Relaxed structures: P63/mmc Li3P(0001) on P63/mmc Na3P(0001)

4 cells of Li3P(0001) on 3 of Na3P(0001), with [2-1-10] along [1-100]; the film is strained by +0.5% and +0.5% in the plane and +0.1% along its normal. The learned potential PET-MAD placed the film on the substrate, for up to three pairs of terminations. DFT then relaxed up to 6 Å on each side of the interface, with the rest of the substrate held and the rest of the film rigid, and the same atoms of each slab alone.

The interface (72 Li, 54 Na and 42 P atoms), relaxed in r2SCAN+rVV10:
168
Lattice="0 8.4854 0 -7.3486 -4.2427 0 0 0 60.48" pbc="T T F"
Na -4.898 -2.825 6.662
Na -7.347 1.418 6.662
Na -2.448 1.418 6.662
P -2.451 -1.414 8.08
Na -4.899 0 8.147
Na 0.001 0 8.147
P -4.901 2.829 8.08
P -0.002 2.829 8.08
Na -2.449 4.243 8.147
Na -4.906 -2.831 9.594
Na -2.457 1.411 9.594
Na -0.007 5.654 9.594
Na -2.461 -1.415 10.983
Na -4.911 2.828 10.983
Na -0.012 2.828 10.983
P -4.899 -2.829 12.457
Na -4.899 0 12.457
Na 0 0 12.457
P -2.449 1.414 12.457
Na -2.449 4.243 12.457
P 0 5.657 12.457
Na -2.449 -1.414 13.928
Na -4.899 2.829 13.928
Na 0 2.829 13.928
Na -4.899 -2.829 15.353
Na -2.449 1.414 15.353
Na 0 5.657 15.353
P -2.449 -1.414 16.824
Na -4.899 0 16.824
Na 0 0 16.824
P -4.899 2.829 16.824
P 0 2.829 16.824
Na -2.449 4.243 16.824
Na -4.899 -2.829 18.295
Na -2.449 1.414 18.295
Na 0 5.657 18.295
Na -2.449 -1.414 19.72
Na -4.899 2.829 19.72
Na 0 2.829 19.72
P -4.899 -2.829 21.191
Na -4.899 0 21.191
Na 0 0 21.191
P -2.449 1.414 21.191
Na -2.449 4.243 21.191
P 0 5.657 21.191
Na -2.449 -1.414 22.662
Na -4.899 2.829 22.662
Na 0 2.829 22.662
Na -4.899 -2.829 24.088
Na -2.449 1.414 24.088
Na 0 5.657 24.088
P -2.449 -1.414 25.559
Na -4.899 0 25.559
Na 0 0 25.559
P -4.899 2.829 25.559
P 0 2.829 25.559
Na -2.449 4.243 25.559
Na -2.304 1.502 27.031
Na -4.897 5.499 27.032
Na -0.138 5.745 27.03
Na -6.987 -1.245 28.451
Na -2.76 -1.176 28.451
Na -4.931 2.445 28.455
Na -2.443 4.258 29.429
Na -7.335 -4.232 29.762
P -4.867 -2.769 29.888
P -7.317 1.383 29.884
P -2.482 1.428 29.884
Na -4.884 0.021 30.576
Na -0.357 2.806 31.361
Na -4.716 3.197 31.381
Na -2.21 6.789 31.37
Li -6.841 1.457 32.344
Li -5.141 -2.385 32.353
Li -2.65 1.002 32.355
Li -2.411 4.276 33.064
Li -7.31 -4.205 33.659
P -4.866 0.036 33.679
P -1.254 2.192 34.031
P -4.795 4.318 34.036
P -1.19 6.324 34.038
Li -3.587 -1.999 34.298
Li -7.267 -0.046 34.308
Li -3.728 2.162 34.309
Li -6.144 -2.22 35.025
Li -2.261 0.052 35.031
Li -6.173 2.277 35.021
Li -2.414 4.286 35.373
Li -4.862 0.038 36.349
Li -1.171 2.129 36.493
Li -4.897 4.284 36.495
Li -1.163 6.43 36.496
Li -7.31 -4.205 37.696
P -6.085 -2.074 37.66
Li -3.64 -2.08 37.714
Li -7.304 0.04 37.717
P -2.412 0.038 37.662
P -6.078 2.161 37.661
Li -3.636 2.153 37.716
P -2.408 4.284 37.776
Li -4.859 0.04 38.953
Li -1.185 2.161 38.953
Li -4.859 4.282 38.953
Li -1.185 6.404 38.953
Li -6.084 -2.082 40.219
Li -2.409 0.04 40.219
Li -6.084 2.161 40.219
Li -2.409 4.282 40.219
Li -7.309 -4.203 41.472
Li -3.634 -2.082 41.472
Li -7.309 0.04 41.472
P -4.859 0.04 41.472
Li -3.634 2.161 41.472
P -1.185 2.161 41.472
P -4.859 4.282 41.472
P -1.185 6.404 41.472
Li -6.084 -2.082 42.725
Li -2.409 0.04 42.725
Li -6.084 2.161 42.725
Li -2.409 4.282 42.725
Li -4.859 0.04 43.991
Li -1.185 2.161 43.991
Li -4.859 4.282 43.991
Li -1.185 6.404 43.991
Li -7.309 -4.203 45.244
P -6.084 -2.082 45.244
Li -3.634 -2.082 45.244
Li -7.309 0.04 45.244
P -2.409 0.04 45.244
P -6.084 2.161 45.244
Li -3.634 2.161 45.244
P -2.409 4.282 45.244
Li -4.859 0.04 46.497
Li -1.185 2.161 46.497
Li -4.859 4.282 46.497
Li -1.185 6.404 46.497
Li -6.084 -2.082 47.763
Li -2.409 0.04 47.763
Li -6.084 2.161 47.763
Li -2.409 4.282 47.763
Li -7.309 -4.203 49.016
Li -3.634 -2.082 49.016
Li -7.309 0.04 49.016
P -4.859 0.04 49.016
Li -3.634 2.161 49.016
P -1.185 2.161 49.016
P -4.859 4.282 49.016
P -1.185 6.404 49.016
Li -6.087 -2.082 50.256
Li -2.413 0.039 50.256
Li -6.087 2.161 50.256
Li -2.413 4.282 50.256
Li -4.862 0.038 51.488
Li -1.188 2.16 51.488
Li -4.862 4.281 51.488
Li -1.188 6.403 51.488
Li -7.308 -4.203 52.668
Li -3.634 -2.082 52.668
Li -7.308 0.039 52.668
Li -3.634 2.161 52.668
P -6.083 -2.084 52.781
P -2.409 0.037 52.781
P -6.083 2.159 52.781
P -2.409 4.28 52.781
Li -4.858 0.04 53.913
Li -1.184 2.161 53.913
Li -4.858 4.283 53.913
Li -1.184 6.404 53.913

The strained slab of P63/mmc Li3P(0001) alone (72 Li and 24 P atoms), relaxed in r2SCAN+rVV10:
96
Lattice="0 8.4854 0 -7.3486 -4.2427 0 0 0 34.56" pbc="T T F"
Li -6.08 -2.072 6.705
Li -2.406 0.049 6.705
Li -6.08 2.17 6.705
Li -2.406 4.292 6.705
P -4.856 0.047 7.825
P -1.181 2.169 7.825
P -4.856 4.29 7.825
P -1.181 6.412 7.825
Li -7.303 -4.192 7.926
Li -3.629 -2.071 7.926
Li -7.303 0.051 7.926
Li -3.629 2.172 7.926
Li -6.079 -2.071 9.134
Li -2.404 0.05 9.134
Li -6.079 2.171 9.134
Li -2.404 4.293 9.134
Li -4.854 0.05 10.364
Li -1.18 2.171 10.364
Li -4.854 4.293 10.364
Li -1.18 6.414 10.364
Li -7.305 -4.193 11.621
P -6.078 -2.069 11.623
Li -3.63 -2.072 11.621
Li -7.305 0.049 11.621
P -2.404 0.052 11.623
P -6.078 2.174 11.623
Li -3.63 2.171 11.621
P -2.404 4.295 11.623
Li -4.855 0.051 12.86
Li -1.18 2.172 12.86
Li -4.855 4.293 12.86
Li -1.18 6.415 12.86
Li -6.079 -2.071 14.126
Li -2.405 0.051 14.126
Li -6.079 2.172 14.126
Li -2.405 4.293 14.126
Li -7.304 -4.192 15.379
Li -3.63 -2.071 15.379
Li -7.304 0.051 15.379
P -4.855 0.051 15.379
Li -3.63 2.172 15.379
P -1.18 2.172 15.379
P -4.855 4.293 15.379
P -1.18 6.415 15.379
Li -6.079 -2.071 16.632
Li -2.405 0.051 16.632
Li -6.079 2.172 16.632
Li -2.405 4.293 16.632
Li -4.855 0.051 17.899
Li -1.18 2.172 17.899
Li -4.855 4.293 17.899
Li -1.18 6.415 17.899
Li -7.304 -4.192 19.151
P -6.079 -2.071 19.151
Li -3.63 -2.071 19.151
Li -7.304 0.051 19.151
P -2.405 0.051 19.151
P -6.079 2.172 19.151
Li -3.63 2.172 19.151
P -2.405 4.293 19.151
Li -4.855 0.051 20.404
Li -1.18 2.172 20.404
Li -4.855 4.293 20.404
Li -1.18 6.415 20.404
Li -6.079 -2.071 21.671
Li -2.405 0.051 21.671
Li -6.079 2.172 21.671
Li -2.405 4.293 21.671
Li -7.304 -4.192 22.924
Li -3.63 -2.071 22.924
Li -7.304 0.051 22.924
P -4.855 0.051 22.924
Li -3.63 2.172 22.924
P -1.18 2.172 22.924
P -4.855 4.293 22.924
P -1.18 6.415 22.924
Li -6.083 -2.071 24.164
Li -2.408 0.05 24.164
Li -6.083 2.172 24.164
Li -2.408 4.293 24.164
Li -4.858 0.05 25.396
Li -1.183 2.171 25.396
Li -4.858 4.292 25.396
Li -1.183 6.414 25.396
Li -7.304 -4.192 26.575
Li -3.629 -2.071 26.575
Li -7.304 0.05 26.575
Li -3.629 2.172 26.575
P -6.079 -2.073 26.689
P -2.404 0.048 26.689
P -6.079 2.17 26.689
P -2.404 4.291 26.689
Li -4.854 0.051 27.82
Li -1.179 2.172 27.82
Li -4.854 4.294 27.82
Li -1.179 6.415 27.82
